Relaxed structures: P42/mnm SnO2(101) on Pnna SnWO4(010)

1 cell of SnO2(101) on 1 of SnWO4(010), with [010] along [001]; the film is strained by +4.8% and −2.9% in the plane and −0.7% along its normal. The learned potential PET-MAD placed the film on the substrate, for up to three pairs of terminations. DFT then relaxed up to 6 Å on each side of the interface, with the rest of the substrate held and the rest of the film rigid, and the same atoms of each slab alone.

The strained slab of P42/mnm SnO2(101) alone (28 O and 14 Sn atoms), relaxed in r2SCAN+rVV10:
42
Lattice="4.9797 0 0 0 5.5638 0 0 0 30.72" pbc="T T F"
O 2.837 2.645 6.671
O 2.146 5.428 6.672
Sn 3.559 1.031 7.512
Sn 1.425 3.813 7.512
O 0.317 2.135 8.179
O 4.668 4.917 8.178
O 2.796 0.838 9.378
O 2.188 3.619 9.378
Sn 1.219 1.955 10.085
Sn 3.765 4.737 10.084
O 0.298 0.306 10.883
O 4.685 3.089 10.883
O 2.212 1.798 11.911
O 2.771 4.579 11.909
Sn 1.247 0.181 12.722
Sn 3.737 2.964 12.72
O 4.701 1.346 13.531
O 0.282 4.128 13.533
O 2.771 2.839 14.549
O 2.212 0.058 14.55
Sn 3.737 1.224 15.36
Sn 1.247 4.006 15.361
O 0.282 2.389 16.172
O 4.701 5.17 16.17
O 2.771 1.1 17.188
O 2.212 3.882 17.19
Sn 1.247 2.266 18.001
Sn 3.737 5.049 18
O 0.282 0.649 18.812
O 4.701 3.431 18.81
O 2.194 2.137 19.836
O 2.791 4.919 19.836
Sn 1.277 0.49 20.64
Sn 3.709 3.273 20.639
O 4.678 1.611 21.338
O 0.308 4.393 21.34
O 2.178 0.311 22.546
O 2.807 3.09 22.544
Sn 3.917 1.409 23.21
Sn 1.071 4.191 23.212
O 0.355 2.573 24.057
O 4.629 5.352 24.052
